Relaxed crystal structures

CaCd2As2 (P-3m1), relaxed in PBE:
{"group": "P-3m1", "cell": {"a": 4.449, "c": 7.22}, "sites": [["Ca", "1a", 0, 0, 0], ["Cd", "2d", "1/3", "2/3", 0.366], ["As", "2d", "1/3", "2/3", 0.7646]]}

KCaBi (P4/nmm), relaxed in PBE:
{"group": "P4/nmm", "origin": 2, "cell": {"a": 5.414, "c": 8.515}, "sites": [["Ca", "2a", 0.75, 0.25, 0], ["K", "2c", 0.25, 0.25, 0.6357], ["Bi", "2c", 0.25, 0.25, 0.2089]]}

CaAuBi (F-43m), relaxed in PBE:
{"group": "F-43m", "cell": {"a": 6.97}, "sites": [["Ca", "4a", 0, 0, 0], ["Bi", "4b", 0.5, 0.5, 0.5], ["Au", "4c", 0.25, 0.25, 0.25]]}

CaZn2As2 (P-3m1), relaxed in PBE:
{"group": "P-3m1", "cell": {"a": 4.187, "c": 7.031}, "sites": [["Ca", "1a", 0, 0, 0], ["Zn", "2d", "1/3", "2/3", 0.369], ["As", "2d", "1/3", "2/3", 0.7423]]}

CaMgGe (Pnma), relaxed in PBE:
{"group": "Pnma", "cell": {"a": 7.527, "b": 4.46, "c": 8.412}, "sites": [["Ca", "4c", 0.0206, 0.25, 0.6797], ["Mg", "4c", 0.1428, 0.25, 0.0623], ["Ge", "4c", 0.2677, 0.25, 0.3834]]}

LiCaBi (Pnma), relaxed in PBE:
{"group": "Pnma", "cell": {"a": 7.82, "b": 4.733, "c": 8.551}, "sites": [["Ca", "4c", 0.0118, 0.25, 0.7004], ["Li", "4c", 0.1503, 0.25, 0.0708], ["Bi", "4c", 0.2683, 0.25, 0.3981]]}

CaAuSb (F-43m), relaxed in PBE:
{"group": "F-43m", "cell": {"a": 6.821}, "sites": [["Ca", "4a", 0, 0, 0], ["Sb", "4b", 0.5, 0.5, 0.5], ["Au", "4c", 0.25, 0.25, 0.25]]}

LiCaPtSb (F-43m), relaxed in PBE:
{"group": "F-43m", "cell": {"a": 6.782}, "sites": [["Ca", "4a", 0, 0, 0], ["Sb", "4b", 0.5, 0.5, 0.5], ["Pt", "4c", 0.25, 0.25, 0.25], ["Li", "4d", 0.75, 0.75, 0.75]]}

LiCaPtSb (F-43m), relaxed in PBE:
{"group": "F-43m", "cell": {"a": 6.938}, "sites": [["Ca", "4a", 0, 0, 0], ["Li", "4b", 0.5, 0.5, 0.5], ["Pt", "4c", 0.25, 0.25, 0.25], ["Sb", "4d", 0.75, 0.75, 0.75]]}

CaAgSb (Pnma), relaxed in PBE:
{"group": "Pnma", "cell": {"a": 7.732, "b": 4.614, "c": 8.522}, "sites": [["Ca", "4c", 0.0222, 0.25, 0.6929], ["Ag", "4c", 0.1395, 0.25, 0.0635], ["Sb", "4c", 0.2569, 0.25, 0.3843]]}

BaCaGe (Pnma), relaxed in PBE:
{"group": "Pnma", "cell": {"a": 8.613, "b": 5.103, "c": 9.222}, "sites": [["Ba", "4c", 0.0287, 0.25, 0.676], ["Ca", "4c", 0.1415, 0.25, 0.0742], ["Ge", "4c", 0.2809, 0.25, 0.3915]]}

CaMgSi (Pnma), relaxed in PBE:
{"group": "Pnma", "cell": {"a": 7.472, "b": 4.429, "c": 8.317}, "sites": [["Ca", "4c", 0.0197, 0.25, 0.6802], ["Mg", "4c", 0.1438, 0.25, 0.0633], ["Si", "4c", 0.2699, 0.25, 0.3843]]}
